Relaxed crystal structures

PdPtS2 (P42/m), relaxed in r2SCAN+rVV10:
{"group": "P4_2/m", "cell": {"a": 6.439, "c": 6.589}, "sites": [["Pd", "2e", 0, 0, 0.25], ["Pd", "2c", 0, 0.5, 0], ["Pt", "4j", 0.4711, 0.2587, 0], ["S", "8k", 0.1965, 0.3073, 0.2283]]}

PdPtS4 (P21/c), relaxed in r2SCAN+rVV10:
{"group": "P2_1/c", "cell": {"a": 5.454, "b": 5.539, "c": 7.776, "beta": 91.45}, "sites": [["Pd", "2a", 0, 0, 0], ["Pt", "2d", 0.5, 0, 0.5], ["S", "4e", 0.1047, 0.1106, 0.4194], ["S", "4e", 0.6073, 0.387, 0.5808]]}

PdS2 (P-1), relaxed in r2SCAN+rVV10:
{"group": "P-1", "cell": {"a": 5.498, "b": 5.51, "c": 8.34, "alpha": 77.12, "beta": 106.59, "gamma": 89.74}, "sites": [["Pd", "1a", 0, 0, 0], ["Pd", "1e", 0.5, 0.5, 0], ["Pd", "1g", 0, 0.5, 0.5], ["Pd", "1f", 0.5, 0, 0.5], ["S", "2i", 0.6404, 0.0788, 0.084], ["S", "2i", 0.9289, 0.5857, 0.0788], ["S", "2i", 0.076, 0.1332, 0.4214], ["S", "2i", 0.5725, 0.4232, 0.4171]]}

PdS2 (Pbca), relaxed in r2SCAN+rVV10:
{"group": "Pbca", "cell": {"a": 5.461, "b": 5.558, "c": 15.054}, "sites": [["Pd", "8c", 0.0011, 0.9007, 0.127], ["S", "8c", 0.6045, 0.0103, 0.1676], ["S", "8c", 0.3959, 0.7899, 0.0841]]}

CsPd2S3 (R-3m), relaxed in r2SCAN+rVV10:
{"group": "R-3m", "cell": {"a": 6.98, "c": 21.165}, "sites": [["Cs", "6c", 0, 0, 0.1951], ["Pd", "3a", 0, 0, 0], ["Pd", "9e", 0.5, 0, 0], ["S", "18h", 0.1702, 0.8298, 0.058]]}
